Relaxed surfaces of Pd13CaSi2MgLi (P4mm)

Miller indices refer to the conventional cell with roughly a = 4.0 Å, c = 17.8 Å. A slab's termination, or an adsorbate's site, needn't be the most stable one. Unless it was free, the lattice is the bulk crystal's, which may come from another functional.

A (001) slab (4 Ca, 4 Li, 4 Mg, 52 Pd and 8 Si atoms), relaxed in r2SCAN with the first 50 atoms held:
72
Lattice="5.5924 0 0 0 5.5924 0 0 0 48.4883" pbc="T T F"
Pd 1.398 1.398 13.494
Pd 4.194 1.398 13.494
Pd 1.398 4.194 13.494
Pd 4.194 4.194 13.494
Si 0 0 14.902
Si 2.796 2.796 14.902
Pd 1.398 1.398 16.318
Pd 4.194 1.398 16.318
Pd 1.398 4.194 16.318
Pd 4.194 4.194 16.318
Pd 0 0 18.318
Mg 2.796 0 18.326
Mg 0 2.796 18.326
Pd 2.796 2.796 18.318
Pd 1.398 1.398 20.322
Pd 4.194 1.398 20.322
Pd 1.398 4.194 20.322
Pd 4.194 4.194 20.322
Si 0 0 21.747
Si 2.796 2.796 21.747
Pd 1.398 1.398 23.148
Pd 4.194 1.398 23.148
Pd 1.398 4.194 23.148
Pd 4.194 4.194 23.148
Ca 2.796 0 25.34
Ca 0 2.796 25.34
Pd 0 0 25.357
Pd 2.796 2.796 25.357
Pd 1.398 1.398 27.504
Pd 4.194 1.398 27.504
Pd 1.398 4.194 27.504
Pd 4.194 4.194 27.504
Pd 0 0 29.377
Li 2.796 0 29.399
Li 0 2.796 29.399
Pd 2.796 2.796 29.377
Pd 1.398 1.398 31.324
Pd 4.194 1.398 31.324
Pd 1.398 4.194 31.324
Pd 4.194 4.194 31.324
Si 0 0 32.732
Si 2.796 2.796 32.732
Pd 1.398 1.398 34.149
Pd 4.194 1.398 34.149
Pd 1.398 4.194 34.149
Pd 4.194 4.194 34.149
Pd 0 0 36.149
Pd 2.796 2.796 36.149
Mg 2.796 0 36.156
Mg 0 2.796 36.156
Ca 2.796 0 7.325
Ca 0 2.796 7.325
Pd 0 0 7.796
Pd 2.796 2.796 7.796
Pd 1.398 1.398 9.681
Pd 4.194 1.398 9.681
Pd 1.398 4.194 9.681
Pd 4.194 4.194 9.681
Pd 0 0 11.547
Pd 2.796 2.796 11.547
Li 2.796 0 11.583
Li 0 2.796 11.583
Pd 4.112 1.316 38.165
Pd 1.316 1.48 38.165
Pd 4.277 4.112 38.165
Pd 1.48 4.277 38.165
Si 0 0 39.596
Si 2.796 2.796 39.596
Pd 1.794 1.002 40.865
Pd 4.591 1.794 40.865
Pd 1.002 3.798 40.865
Pd 3.798 4.591 40.865
